Relaxed structures: Au(111) on HfN(110) (rock salt structure)

The metal film is strained to fit the substrate, and the learned potential PET-MAD placed it. DFT then relaxed the substrate's upper half and the film's two nearest planes, with the rest of the film rigid.

The strained film alone (40 Au atoms), relaxed in r2SCAN+rVV10:
40
Lattice="3.1926 4.515 0 -9.5779 9.0301 0 0 0 28.685" pbc="T T F"
Au -0.642 1.986 15.943
Au 0.959 4.242 15.932
Au -1.901 4.713 15.939
Au -4.753 5.157 15.938
Au -0.298 6.967 15.943
Au -6.03 7.853 15.93
Au -4.459 10.129 15.929
Au -7.296 10.6 15.938
Au -5.715 12.866 15.935
Au -3.179 7.432 15.952
Au -0.586 3.642 18.347
Au -3.458 4.095 18.346
Au 1.013 5.897 18.343
Au -1.858 6.35 18.338
Au -4.735 6.804 18.347
Au -7.614 7.258 18.332
Au -3.138 9.059 18.337
Au -6.014 9.513 18.343
Au -8.883 9.972 18.345
Au -7.288 12.23 18.344
Au 0.733 2.596 20.705
Au -2.141 3.048 20.705
Au 2.329 4.854 20.705
Au -0.544 5.305 20.705
Au -3.418 5.757 20.705
Au -6.291 6.208 20.705
Au -1.821 8.014 20.705
Au -4.695 8.466 20.705
Au -7.568 8.917 20.705
Au -5.972 11.175 20.705
Au -0.757 1.994 23.073
Au 0.839 4.252 23.073
Au -2.034 4.703 23.073
Au -4.908 5.155 23.073
Au -0.438 6.961 23.073
Au -3.311 7.412 23.073
Au -6.185 7.864 23.073
Au -4.588 10.121 23.073
Au -7.462 10.573 23.073
Au -5.865 12.83 23.073

The substrate's slab alone (30 Hf and 30 N atoms), relaxed in r2SCAN+rVV10:
60
Lattice="3.1926 4.515 0 -9.5779 9.0301 0 0 0 28.685" pbc="T T F"
Hf -0.002 0.004 5.5
Hf -3.194 4.519 5.5
Hf -0.002 4.519 5.5
Hf -6.387 9.034 5.5
Hf -3.194 9.034 5.5
N -0.002 2.262 5.567
N -6.387 6.777 5.567
N -3.194 6.777 5.567
N -0.002 6.777 5.567
N -6.387 11.292 5.567
Hf -1.598 2.262 6.962
Hf 1.594 2.262 6.962
N -4.79 4.52 7.036
N -1.597 4.52 7.036
N 1.595 4.52 7.036
Hf -4.791 6.777 6.962
Hf -1.598 6.777 6.962
N -7.983 9.035 7.036
N -4.79 9.035 7.036
Hf -4.791 11.292 6.962
Hf 0 0 8.647
N 0 2.257 8.647
Hf -3.193 4.515 8.647
Hf 0 4.515 8.647
N -6.385 6.772 8.647
N -3.193 6.772 8.647
N 0 6.773 8.647
Hf -6.385 9.03 8.647
Hf -3.193 9.03 8.647
N -6.385 11.288 8.647
N -4.789 4.516 10.249
N -1.596 4.516 10.249
N 1.597 4.516 10.249
N -7.981 9.031 10.249
N -4.789 9.031 10.249
Hf -1.596 2.258 10.277
Hf 1.597 2.258 10.277
Hf -4.788 6.773 10.277
Hf -1.596 6.773 10.277
Hf -4.788 11.288 10.277
N 0 2.256 11.879
Hf -3.192 4.513 11.943
Hf 0.001 4.513 11.943
N -6.385 6.771 11.879
N -3.192 6.771 11.879
N 0 6.771 11.879
Hf -6.385 9.029 11.943
Hf -3.192 9.029 11.943
N -6.385 11.286 11.879
Hf -6.385 13.544 11.943
N -4.788 4.515 13.34
N -1.596 4.515 13.34
N 1.597 4.515 13.34
N -7.981 9.03 13.34
N -4.788 9.03 13.34
Hf -1.596 2.255 13.408
Hf -4.788 6.77 13.408
Hf -1.596 6.77 13.408
Hf -7.981 11.285 13.408
Hf -4.788 11.286 13.408

The strained film alone (40 Au atoms), relaxed in r2SCAN+rVV10:
40
Lattice="3.1926 4.515 0 -9.5779 9.0301 0 0 0 28.685" pbc="T T F"
Au -0.902 2.895 15.648
Au 0.694 5.153 15.648
Au -2.179 5.604 15.648
Au -5.052 6.056 15.648
Au -0.582 7.862 15.648
Au -3.456 8.313 15.648
Au -6.329 8.765 15.648
Au -9.203 9.216 15.648
Au -4.733 11.022 15.648
Au -7.606 11.474 15.648
Au 0.429 1.842 18.052
Au 2.025 4.1 18.052
Au -0.848 4.551 18.052
Au -3.721 5.003 18.052
Au 0.748 6.809 18.052
Au -2.125 7.26 18.052
Au -4.998 7.712 18.052
Au -7.872 8.163 18.052
Au -3.402 9.969 18.052
Au -6.276 10.421 18.052
Au -1.1 1.25 20.407
Au 0.496 3.508 20.407
Au -2.377 3.959 20.407
Au -0.781 6.217 20.407
Au -3.654 6.668 20.407
Au -6.527 7.12 20.407
Au -2.058 8.926 20.407
Au -4.931 9.377 20.407
Au -7.805 9.829 20.407
Au -6.208 12.086 20.407
Au -0.994 2.906 22.774
Au 0.603 5.163 22.774
Au -2.271 5.615 22.774
Au -5.144 6.066 22.774
Au -0.674 7.872 22.774
Au -3.548 8.324 22.774
Au -6.421 8.775 22.774
Au -9.294 9.227 22.774
Au -4.825 11.033 22.774
Au -7.698 11.484 22.774
